Relaxed surfaces of ClRb2Zn2P2 (I4/mmm)

Miller indices refer to the conventional cell with roughly a = 3.8 Å, c = 22.7 Å. A slab's termination, or an adsorbate's site, needn't be the most stable one. Unless it was free, the lattice is the bulk crystal's, which may come from another functional.

A (118) slab (6 Cl, 12 P, 12 Rb and 12 Zn atoms), relaxed in PBEsol:
42
Lattice="5.4339 0 0 2.717 15.6687 0 0 0 27.6431" pbc="T T F"
P 6.73 12.676 7.883
Rb 2.708 8.099 8.481
Zn 3.349 13.306 8.511
Cl 2.71 4.863 8.827
Rb 2.702 1.706 9.271
P 5.398 13.57 9.476
P 5.419 9.47 9.817
Zn 6.954 11.32 9.819
Rb 5.428 5.819 10.304
Zn 4.347 11.528 10.279
Cl 5.42 2.448 10.783
Rb 2.663 14.929 11.56
P 2.713 7.434 11.807
Zn 4.073 9.427 11.902
Zn 6.783 9.427 11.874
P 2.677 11.522 11.9
Rb 2.717 4.046 12.297
Cl 2.696 0.585 12.77
Rb 5.435 12.926 13.505
P 5.437 5.472 13.737
Zn 1.358 7.491 13.825
Zn 4.076 7.479 13.818
P 5.431 9.498 13.907
Rb 5.433 2.045 14.139
Cl 2.738 14.385 14.873
Rb 2.716 10.924 15.347
P 2.756 3.448 15.743
Zn 1.361 5.543 15.741
Zn 4.085 5.543 15.769
P 2.721 7.536 15.836
Rb 2.771 0.041 16.083
Cl 5.448 12.522 16.86
Rb 5.44 9.151 17.339
Zn 1.087 3.442 17.364
Zn 3.913 3.65 17.824
P 5.449 5.5 17.827
P 5.47 1.4 18.167
Rb 2.732 13.264 18.373
Cl 2.724 10.107 18.816
Zn 2.085 1.664 19.133
Rb 2.726 6.872 19.162
P 4.138 2.294 19.76

A (118) slab (6 Cl, 12 P, 12 Rb and 12 Zn atoms), relaxed in PBEsol with the first 19 atoms held:
42
Lattice="5.4339 0 0 2.717 15.6687 0 0 0 27.3297" pbc="T T F"
Rb 5.434 6.729 11.551
Zn 1.358 1.239 11.922
Zn 4.075 1.239 11.922
P 2.717 14.889 11.864
P 5.434 3.257 11.98
Rb 2.717 11.417 12.294
Cl 2.717 8.131 12.901
Rb 2.717 4.844 13.508
P 5.434 13.004 13.822
P 2.717 1.373 13.937
Zn 4.075 15.023 13.88
Zn 6.792 15.023 13.88
Rb 5.434 9.533 14.251
Cl 5.434 6.246 14.858
Rb 5.434 2.96 15.465
P 2.717 11.12 15.779
Zn 4.075 13.139 15.837
Zn 6.792 13.139 15.837
P 2.717 15.157 15.895
P 5.434 4.663 6.472
P 5.434 2.898 7.929
Zn 1.395 5.159 8.131
Zn 4.039 5.159 8.131
Rb 2.717 15.37 8.414
Cl 2.717 12.207 8.942
Rb 2.717 9.083 9.317
P 2.717 1.114 9.917
Zn 1.362 3.139 9.952
Zn 4.071 3.139 9.952
P 2.717 5.296 9.958
Rb 5.434 13.222 10.363
Cl 5.434 9.9 10.829
Rb 2.717 7.738 16.347
Cl 2.717 4.466 16.933
Rb 2.717 1.142 17.427
Zn 4.159 10.933 17.581
Zn 6.709 10.933 17.581
P 5.434 13.051 17.865
P 5.434 9.144 18.166
Rb 5.434 5.312 18.402
Cl 5.434 2.081 18.875
Rb 2.717 14.464 19.185

A (105) slab (4 Cl, 8 P, 8 Rb and 8 Zn atoms), relaxed in PBEsol:
28
Lattice="3.8424 0 0 -1.9212 14.8214 0 0 0 26.1415" pbc="T T F"
Zn 1.921 12.927 8.25
Rb 0 7.619 8.5
P 1.921 10.526 8.531
Cl 1.921 4.931 8.64
Rb 0 2.256 8.823
P 0 14.068 8.783
Zn 0 11.699 9.512
Zn 1.921 10.447 10.94
Rb 0 5.089 11.343
P 1.921 8.025 11.382
Cl 1.921 2.345 11.54
Rb 1.921 14.452 11.792
P 0 11.52 11.97
Zn 0 9.145 12.331
Zn 1.921 7.926 13.811
P 1.921 5.551 14.171
Rb 0 2.619 14.349
Cl 0 14.727 14.602
P 0 9.046 14.76
Rb 1.921 11.983 14.798
Zn 0 6.624 15.201
Zn 1.921 5.372 16.629
Rb 1.921 14.815 17.319
P 1.921 3.004 17.359
Cl 0 12.14 17.502
P 0 6.545 17.611
Rb 1.921 9.452 17.641
Zn 0 4.144 17.892

A (112) slab (8 Cl, 16 P, 16 Rb and 16 Zn atoms), relaxed in PBEsol:
56
Lattice="5.4339 0 0 0 23.2192 0 0 0 25.7665" pbc="T T F"
P 0.006 3.611 7.666
P 0.006 15.225 7.669
Rb 2.723 8.576 8.391
Rb 2.723 20.186 8.398
Cl 0.006 10.165 8.742
Cl 0.006 21.78 8.751
Zn 1.383 4.843 8.915
Zn 4.062 4.843 8.915
Zn 1.384 16.456 8.918
Zn 4.062 16.456 8.918
Rb 2.723 0.965 9.191
Rb 2.723 12.571 9.192
P 0.006 2.778 9.836
P 0.006 14.388 9.836
P 2.723 5.821 10.437
P 2.723 17.431 10.442
Rb 0.006 7.882 11.255
Rb 0.006 19.49 11.261
Zn 1.395 3.922 11.53
Zn 4.051 3.922 11.53
Cl 2.723 9.722 11.451
Zn 1.394 15.529 11.532
Zn 4.051 15.529 11.532
Cl 2.723 21.327 11.461
Rb 0.006 0.125 11.895
Rb 0.006 11.736 11.898
P 2.723 2.158 12.545
P 2.723 13.767 12.547
P 0.006 5.021 13.185
P 0.006 16.629 13.188
Rb 2.723 7.054 13.83
Rb 2.723 18.66 13.837
Zn 1.334 3.257 14.199
Zn 4.112 3.257 14.199
Zn 1.335 14.867 14.203
Zn 4.111 14.867 14.203
Cl 0.006 9.068 14.269
Cl 0.006 20.678 14.279
Rb 2.723 10.905 14.471
Rb 2.723 22.518 14.472
P 0.006 1.358 15.293
P 0.006 12.964 15.292
P 2.723 4.401 15.895
P 2.723 16.007 15.9
Rb 0.006 6.215 16.536
Rb 0.006 17.825 16.542
Zn 1.345 2.337 16.814
Zn 4.1 2.337 16.814
Zn 1.345 13.939 16.817
Zn 4.101 13.939 16.817
Cl 2.723 8.615 16.979
Cl 2.723 20.236 16.989
Rb 0.006 10.209 17.334
Rb 0.006 21.825 17.339
P 2.723 3.567 18.065
P 2.723 15.168 18.067
